Relaxed crystal structures

Fe3SnSi (P4/nmm), relaxed in r2SCAN:
{"group": "P4/nmm", "origin": 2, "cell": {"a": 3.045, "c": 15.589}, "sites": [["Fe", "2c", 0.25, 0.25, 0.041], ["Fe", "2c", 0.25, 0.25, 0.2028], ["Fe", "2c", 0.25, 0.25, 0.7188], ["Sn", "2c", 0.25, 0.25, 0.3973], ["Si", "2c", 0.25, 0.25, 0.8786]]}

Fe3SnSi (P-6m2), relaxed in r2SCAN:
{"group": "P-6m2", "cell": {"a": 4, "c": 5.23}, "sites": [["Fe", "2g", 0, 0, 0.227], ["Si", "1c", "1/3", "2/3", 0], ["Fe", "1e", "2/3", "1/3", 0], ["Sn", "1f", "2/3", "1/3", 0.5]]}

Fe3SnSi (Pmm2), relaxed in r2SCAN:
{"group": "Pmm2", "cell": {"a": 4.54, "b": 4.554, "c": 61.62}, "sites": [["Si", "1a", 0, 0, 0], ["Si", "1d", 0.5, 0.5, 0.0333], ["Si", "1a", 0, 0, 0.0702], ["Si", "1d", 0.5, 0.5, 0.1064], ["Si", "1a", 0, 0, 0.1431], ["Si", "1d", 0.5, 0.5, 0.1798], ["Si", "1a", 0, 0, 0.2165], ["Si", "1d", 0.5, 0.5, 0.2533], ["Si", "1a", 0, 0, 0.29], ["Si", "1d", 0.5, 0.5, 0.3267], ["Si", "1a", 0, 0, 0.3634], ["Si", "1d", 0.5, 0.5, 0.4002], ["Si", "1a", 0, 0, 0.4369], ["Si", "1d", 0.5, 0.5, 0.4734], ["Si", "1a", 0, 0, 0.5097], ["Si", "1d", 0.5, 0.5, 0.5454], ["Fe", "2h", 0.5, 0.2475, -0.0025], ["Fe", "2e", 0.251, 0, 0.0342], ["Fe", "2h", 0.5, 0.2504, 0.0698], ["Fe", "2e", 0.2504, 0, 0.1065], ["Fe", "2h", 0.5, 0.2502, 0.1431], ["Fe", "2e", 0.2501, 0, 0.1798], ["Fe", "2h", 0.5, 0.25, 0.2166], ["Fe", "2e", 0.25, 0, 0.2533], ["Fe", "2h", 0.5, 0.25, 0.29], ["Fe", "2e", 0.2501, 0, 0.3267], ["Fe", "2h", 0.5, 0.25, 0.3635], ["Fe", "2e", 0.25, 0, 0.4001], ["Fe", "2h", 0.5, 0.2498, 0.4369], ["Fe", "2e", 0.2503, 0, 0.4735], ["Fe", "2h", 0.5, 0.25, 0.5099], ["Fe", "2e", 0.2482, 0, 0.5462], ["Fe", "1b", 0, 0.5, 0.0131], ["Fe", "1b", 0, 0.5, 0.0506], ["Fe", "1b", 0, 0.5, 0.0879], ["Fe", "1b", 0, 0.5, 0.1247], ["Fe", "1b", 0, 0.5, 0.1615], ["Fe", "1b", 0, 0.5, 0.1982], ["Fe", "1b", 0, 0.5, 0.2349], ["Fe", "1b", 0, 0.5, 0.2717], ["Fe", "1b", 0, 0.5, 0.3084], ["Fe", "1b", 0, 0.5, 0.3451], ["Fe", "1b", 0, 0.5, 0.3818], ["Fe", "1b", 0, 0.5, 0.4186], ["Fe", "1b", 0, 0.5, 0.4554], ["Fe", "1b", 0, 0.5, 0.4922], ["Fe", "1b", 0, 0.5, 0.5297], ["Fe", "1b", 0, 0.5, 0.567], ["Sn", "1a", 0, 0, 0.5914], ["Sn", "1d", 0.5, 0.5, 0.5896], ["Sn", "1c", 0.5, 0, 0.6254], ["Sn", "1d", 0.5, 0.5, 0.6538], ["Sn", "1b", 0, 0.5, 0.6814], ["Sn", "1a", 0, 0, 0.7085], ["Sn", "1c", 0.5, 0, 0.7357], ["Sn", "1d", 0.5, 0.5, 0.7629], ["Sn", "1b", 0, 0.5, 0.7901], ["Sn", "1a", 0, 0, 0.8172], ["Sn", "1c", 0.5, 0, 0.8445], ["Sn", "1d", 0.5, 0.5, 0.8716], ["Sn", "1b", 0, 0.5, 0.899], ["Sn", "1a", 0, 0, 0.9268], ["Sn", "1c", 0.5, 0, 0.9565], ["Sn", "1b", 0, 0.5, 0.9699]]}

Fe3SnSi (P4/nmm), relaxed in r2SCAN:
{"group": "P4/nmm", "origin": 2, "cell": {"a": 3.946, "c": 72.735}, "sites": [["Fe", "4f", 0.75, 0.25, 0.0182], ["Fe", "4f", 0.75, 0.25, 0.0567], ["Fe", "4f", 0.75, 0.25, 0.0957], ["Fe", "4f", 0.75, 0.25, 0.1349], ["Fe", "4f", 0.75, 0.25, 0.174], ["Fe", "4f", 0.75, 0.25, 0.2132], ["Fe", "4f", 0.75, 0.25, 0.2524], ["Fe", "4f", 0.75, 0.25, 0.2922], ["Fe", "2c", 0.25, 0.25, 0.9619], ["Fe", "2c", 0.25, 0.25, 0.0763], ["Fe", "2c", 0.25, 0.25, 0.8847], ["Fe", "2c", 0.25, 0.25, 0.1545], ["Fe", "2c", 0.25, 0.25, 0.8064], ["Fe", "2c", 0.25, 0.25, 0.2328], ["Fe", "2c", 0.25, 0.25, 0.7281], ["Fe", "2c", 0.25, 0.25, 0.3117], ["Si", "2c", 0.25, 0.25, -0.0006], ["Si", "2c", 0.25, 0.25, 0.0372], ["Si", "2c", 0.25, 0.25, 0.924], ["Si", "2c", 0.25, 0.25, 0.1153], ["Si", "2c", 0.25, 0.25, 0.8455], ["Si", "2c", 0.25, 0.25, 0.1936], ["Si", "2c", 0.25, 0.25, 0.7672], ["Si", "2c", 0.25, 0.25, 0.2721], ["Sn", "2c", 0.25, 0.25, 0.6815], ["Sn", "2c", 0.25, 0.25, 0.349], ["Sn", "2c", 0.25, 0.25, 0.6325], ["Sn", "2c", 0.25, 0.25, 0.3949], ["Sn", "2c", 0.25, 0.25, 0.5843], ["Sn", "2c", 0.25, 0.25, 0.442], ["Sn", "2c", 0.25, 0.25, 0.5369], ["Sn", "2c", 0.25, 0.25, 0.4888]]}

Fe3SnSi (Pm), relaxed in r2SCAN:
{"group": "Pm", "cell": {"a": 4.558, "b": 4.544, "c": 61.569, "beta": 89.6}, "sites": [["Si", "1a", 0, 0, 0], ["Si", "1b", 0.4971, 0.5, 0.0333], ["Si", "1a", 0.9936, 0, 0.0702], ["Si", "1b", 0.4903, 0.5, 0.1064], ["Si", "1a", 0.9869, 0, 0.1432], ["Si", "1b", 0.4835, 0.5, 0.1799], ["Si", "1a", 0.9801, 0, 0.2167], ["Si", "1b", 0.4766, 0.5, 0.2534], ["Si", "1a", 0.9732, 0, 0.2902], ["Si", "1b", 0.4698, 0.5, 0.3269], ["Si", "1a", 0.9664, 0, 0.3637], ["Si", "1b", 0.4633, 0.5, 0.4004], ["Si", "1a", 0.9594, 0, 0.4372], ["Si", "1b", 0.4551, 0.5, 0.4736], ["Si", "1a", 0.953, 0, 0.51], ["Si", "1b", 0.4547, 0.5, 0.5453], ["Fe", "1b", 0.2477, 0.5, 0.9975], ["Fe", "1b", 0.7529, 0.5, 0.9975], ["Fe", "1b", 0.244, 0.5, 0.0698], ["Fe", "1b", 0.7433, 0.5, 0.0698], ["Fe", "1b", 0.2371, 0.5, 0.1432], ["Fe", "1b", 0.7367, 0.5, 0.1432], ["Fe", "1b", 0.2301, 0.5, 0.2167], ["Fe", "1b", 0.7301, 0.5, 0.2167], ["Fe", "1b", 0.2232, 0.5, 0.2902], ["Fe", "1b", 0.7232, 0.5, 0.2902], ["Fe", "1b", 0.2163, 0.5, 0.3637], ["Fe", "1b", 0.7165, 0.5, 0.3637], ["Fe", "1b", 0.2093, 0.5, 0.437], ["Fe", "1b", 0.7098, 0.5, 0.4371], ["Fe", "1b", 0.2045, 0.5, 0.5101], ["Fe", "1b", 0.7052, 0.5, 0.5099], ["Fe", "2c", 0.997, 0.251, 0.0343], ["Fe", "2c", 0.9903, 0.2504, 0.1066], ["Fe", "2c", 0.9835, 0.2501, 0.1799], ["Fe", "2c", 0.9766, 0.25, 0.2534], ["Fe", "2c", 0.9698, 0.2501, 0.3269], ["Fe", "2c", 0.9631, 0.2499, 0.4004], ["Fe", "2c", 0.9561, 0.2505, 0.4738], ["Fe", "2c", 0.9581, 0.2505, 0.5461], ["Fe", "1a", 0.4988, 0, 0.0131], ["Fe", "1a", 0.4955, 0, 0.0506], ["Fe", "1a", 0.492, 0, 0.0879], ["Fe", "1a", 0.4886, 0, 0.1247], ["Fe", "1a", 0.4852, 0, 0.1616], ["Fe", "1a", 0.4818, 0, 0.1983], ["Fe", "1a", 0.4784, 0, 0.2351], ["Fe", "1a", 0.4749, 0, 0.2718], ["Fe", "1a", 0.4715, 0, 0.3085], ["Fe", "1a", 0.4681, 0, 0.3453], ["Fe", "1a", 0.4648, 0, 0.382], ["Fe", "1a", 0.4613, 0, 0.4189], ["Fe", "1a", 0.4575, 0, 0.4557], ["Fe", "1a", 0.4557, 0, 0.4927], ["Fe", "1a", 0.4493, 0, 0.5303], ["Fe", "1a", 0.5536, 0, 0.5674], ["Sn", "1a", 0.0666, 0, 0.5921], ["Sn", "1b", 0.5919, 0.5, 0.5887], ["Sn", "1b", 0.0508, 0.5, 0.6256], ["Sn", "1b", 0.5487, 0.5, 0.6538], ["Sn", "1a", 0.5282, 0, 0.6813], ["Sn", "1a", 0.026, 0, 0.7085], ["Sn", "1b", 0.0247, 0.5, 0.7357], ["Sn", "1b", 0.5223, 0.5, 0.7628], ["Sn", "1a", 0.5189, 0, 0.7901], ["Sn", "1a", 0.0164, 0, 0.8172], ["Sn", "1b", 0.0138, 0.5, 0.8444], ["Sn", "1b", 0.5113, 0.5, 0.8716], ["Sn", "1a", 0.5085, 0, 0.899], ["Sn", "1a", 0.006, 0, 0.9268], ["Sn", "1b", 0.0038, 0.5, 0.9565], ["Sn", "1a", 0.5026, 0, 0.9698]]}

Fe3SnSi (Cm), relaxed in r2SCAN:
{"group": "Cm", "cell": {"a": 124.773, "b": 4.553, "c": 4.535, "beta": 90.55}, "sites": [["Si", "2a", 0, 0, 0.745], ["Si", "2a", 0.5164, 0, 0.2502], ["Si", "2a", 0.0347, 0, 0.7549], ["Si", "2a", 0.5525, 0, 0.2599], ["Si", "2a", 0.0707, 0, 0.7645], ["Si", "2a", 0.5888, 0, 0.2692], ["Si", "2a", 0.1069, 0, 0.7739], ["Si", "2a", 0.6251, 0, 0.2787], ["Si", "2a", 0.1432, 0, 0.7836], ["Si", "2a", 0.6614, 0, 0.2883], ["Si", "2a", 0.1795, 0, 0.7928], ["Si", "2a", 0.6976, 0, 0.2972], ["Si", "2a", 0.2157, 0, 0.8018], ["Si", "2a", 0.7338, 0, 0.3098], ["Si", "2a", 0.2516, 0, 0.8272], ["Si", "2a", 0.7692, 0, 0.3192], ["Fe", "4b", 0.9987, 0.2476, 0.2432], ["Fe", "4b", 0.0344, 0.2503, 0.2549], ["Fe", "4b", 0.0707, 0.2501, 0.2645], ["Fe", "4b", 0.1069, 0.25, 0.274], ["Fe", "4b", 0.1432, 0.25, 0.2836], ["Fe", "4b", 0.1795, 0.2499, 0.2928], ["Fe", "4b", 0.2157, 0.2499, 0.3024], ["Fe", "4b", 0.2516, 0.2494, 0.3173], ["Fe", "2a", 0.0169, 0, 0.0012], ["Fe", "2a", 0.0169, 0, 0.4992], ["Fe", "2a", 0.0526, 0, 0.0101], ["Fe", "2a", 0.0526, 0, 0.5094], ["Fe", "2a", 0.0888, 0, 0.0194], ["Fe", "2a", 0.0888, 0, 0.5191], ["Fe", "2a", 0.1251, 0, 0.0288], ["Fe", "2a", 0.1251, 0, 0.5287], ["Fe", "2a", 0.1614, 0, 0.0383], ["Fe", "2a", 0.1613, 0, 0.5381], ["Fe", "2a", 0.1976, 0, 0.0477], ["Fe", "2a", 0.1976, 0, 0.5476], ["Fe", "2a", 0.2337, 0, 0.0598], ["Fe", "2a", 0.2339, 0, 0.5593], ["Fe", "2a", 0.2717, 0, 0.0717], ["Fe", "2a", 0.2682, 0, 0.5687], ["Fe", "2a", 0.5065, 0, 0.7472], ["Fe", "2a", 0.525, 0, 0.7524], ["Fe", "2a", 0.5434, 0, 0.7576], ["Fe", "2a", 0.5615, 0, 0.7622], ["Fe", "2a", 0.5797, 0, 0.7669], ["Fe", "2a", 0.5979, 0, 0.7716], ["Fe", "2a", 0.616, 0, 0.7763], ["Fe", "2a", 0.6342, 0, 0.7811], ["Fe", "2a", 0.6523, 0, 0.7859], ["Fe", "2a", 0.6704, 0, 0.7905], ["Fe", "2a", 0.6886, 0, 0.7952], ["Fe", "2a", 0.7067, 0, 0.7995], ["Fe", "2a", 0.7249, 0, 0.8073], ["Fe", "2a", 0.7431, 0, 0.8116], ["Fe", "2a", 0.7617, 0, 0.815], ["Fe", "2a", 0.7803, 0, 0.8512], ["Sn", "2a", 0.2886, 0, 0.5566], ["Sn", "2a", 0.8018, 0, 0.7489], ["Sn", "2a", 0.8155, 0, 0.2543], ["Sn", "2a", 0.329, 0, 0.2469], ["Sn", "2a", 0.3424, 0, 0.7509], ["Sn", "2a", 0.8558, 0, 0.7579], ["Sn", "2a", 0.8693, 0, 0.2615], ["Sn", "2a", 0.3827, 0, 0.2645], ["Sn", "2a", 0.3961, 0, 0.7681], ["Sn", "2a", 0.9095, 0, 0.7716], ["Sn", "2a", 0.923, 0, 0.2753], ["Sn", "2a", 0.4364, 0, 0.2784], ["Sn", "2a", 0.4499, 0, 0.7823], ["Sn", "2a", 0.9637, 0, 0.7826], ["Sn", "2a", 0.9784, 0, 0.2825], ["Sn", "2a", 0.4851, 0, 0.7361]]}

Fe3SnSi (P4/nmm), relaxed in r2SCAN:
{"group": "P4/nmm", "origin": 2, "cell": {"a": 3.951, "c": 56.034}, "sites": [["Fe", "2c", 0.25, 0.25, 0.0495], ["Fe", "2c", 0.25, 0.25, 0.1494], ["Fe", "2c", 0.25, 0.25, 0.2511], ["Fe", "2c", 0.25, 0.25, 0.3041], ["Fe", "2c", 0.25, 0.25, 0.7999], ["Fe", "2c", 0.25, 0.25, 0.9011], ["Fe", "4f", 0.75, 0.25, 0.0236], ["Fe", "4f", 0.75, 0.25, 0.0736], ["Fe", "4f", 0.75, 0.25, 0.124], ["Fe", "4f", 0.75, 0.25, 0.1748], ["Fe", "4f", 0.75, 0.25, 0.2255], ["Fe", "4f", 0.75, 0.25, 0.2777], ["Sn", "2c", 0.25, 0.25, 0.3524], ["Sn", "2c", 0.25, 0.25, 0.4409], ["Sn", "2c", 0.25, 0.25, 0.4919], ["Sn", "2c", 0.25, 0.25, 0.5754], ["Sn", "2c", 0.25, 0.25, 0.6269], ["Sn", "2c", 0.25, 0.25, 0.6875], ["Si", "2c", 0.25, 0.25, 0.0007], ["Si", "2c", 0.25, 0.25, 0.0986], ["Si", "2c", 0.25, 0.25, 0.2003], ["Si", "2c", 0.25, 0.25, 0.7497], ["Si", "2c", 0.25, 0.25, 0.8506], ["Si", "2c", 0.25, 0.25, 0.9518]]}
